Relaxed structures: Au2Ga2Sn

In Au2Ga2Sn, one Ga atom in 12 was replaced by Al or Si. All runs used one cell of 30 atoms, in which the atoms and the lattice relaxed.

Au2Ga2Sn (P63/mmc), relaxed in PBEsol:
{"group": "P6_3/mmc", "cell": {"a": 4.268, "c": 12.754}, "sites": [["Au", "4f", "1/3", "2/3", 0.1376], ["Ga", "4f", "1/3", "2/3", 0.5657], ["Sn", "2b", 0, 0, 0.25]]}

Al substituting for Ga in Au2Ga2Sn (P63/mmc), 1 in 12, relaxed in r2SCAN:
{"group": "P31m", "cell": {"a": 7.41, "c": 12.817}, "sites": [["Al", "1a", 0, 0, 0.4359], ["Au", "1a", 0, 0, 0.6351], ["Au", "1a", 0, 0, 0.8626], ["Au", "2b", "1/3", "2/3", 0.6362], ["Au", "2b", "1/3", "2/3", 0.8623], ["Au", "3c", 0, 0.3281, 0.3637], ["Au", "3c", 0, 0.3341, 0.1373], ["Ga", "1a", 0, 0, 0.0658], ["Ga", "2b", "1/3", "2/3", 0.0647], ["Ga", "2b", "1/3", "2/3", 0.4338], ["Ga", "3c", 0, 0.3334, 0.9348], ["Ga", "3c", 0, 0.3337, 0.5652], ["Sn", "3c", 0, 0.6666, 0.2515], ["Sn", "3c", 0, 0.6666, 0.7495]]}

Al substituting for Ga in Au2Ga2Sn (P63/mmc), 1 in 12, relaxed in PBEsol:
{"group": "P31m", "cell": {"a": 7.385, "c": 12.748}, "sites": [["Al", "1a", 0, 0, 0.4356], ["Au", "1a", 0, 0, 0.6361], ["Au", "1a", 0, 0, 0.8623], ["Au", "2b", "1/3", "2/3", 0.6369], ["Au", "2b", "1/3", "2/3", 0.8617], ["Au", "3c", 0, 0.3284, 0.3631], ["Au", "3c", 0, 0.334, 0.1379], ["Ga", "1a", 0, 0, 0.0662], ["Ga", "2b", "1/3", "2/3", 0.0651], ["Ga", "2b", "1/3", "2/3", 0.4334], ["Ga", "3c", 0, 0.3334, 0.9345], ["Ga", "3c", 0, 0.3338, 0.5658], ["Sn", "3c", 0, 0.6665, 0.2509], ["Sn", "3c", 0, 0.6667, 0.7497]]}

Si substituting for Ga in Au2Ga2Sn (P63/mmc), 1 in 12, relaxed in r2SCAN:
{"group": "P31m", "cell": {"a": 7.433, "c": 12.786}, "sites": [["Au", "1a", 0, 0, 0.6321], ["Au", "1a", 0, 0, 0.86], ["Au", "2b", "1/3", "2/3", 0.6367], ["Au", "2b", "1/3", "2/3", 0.8634], ["Au", "3c", 0, 0.3214, 0.3649], ["Au", "3c", 0, 0.331, 0.1374], ["Ga", "1a", 0, 0, 0.0638], ["Ga", "2b", "1/3", "2/3", 0.066], ["Ga", "2b", "1/3", "2/3", 0.4327], ["Ga", "3c", 0, 0.3327, 0.9342], ["Ga", "3c", 0, 0.3374, 0.5665], ["Si", "1a", 0, 0, 0.4375], ["Sn", "3c", 0, 0.6605, 0.2503], ["Sn", "3c", 0, 0.6673, 0.7497]]}

Si substituting for Ga in Au2Ga2Sn (P63/mmc), 1 in 12, relaxed in PBEsol:
{"group": "P31m", "cell": {"a": 7.408, "c": 12.708}, "sites": [["Au", "1a", 0, 0, 0.6324], ["Au", "1a", 0, 0, 0.8595], ["Au", "2b", "1/3", "2/3", 0.6372], ["Au", "2b", "1/3", "2/3", 0.8629], ["Au", "3c", 0, 0.3211, 0.3644], ["Au", "3c", 0, 0.3307, 0.1379], ["Ga", "1a", 0, 0, 0.0643], ["Ga", "2b", "1/3", "2/3", 0.0666], ["Ga", "2b", "1/3", "2/3", 0.4322], ["Ga", "3c", 0, 0.3327, 0.9337], ["Ga", "3c", 0, 0.3372, 0.567], ["Si", "1a", 0, 0, 0.4366], ["Sn", "3c", 0, 0.6604, 0.2503], ["Sn", "3c", 0, 0.6672, 0.7498]]}
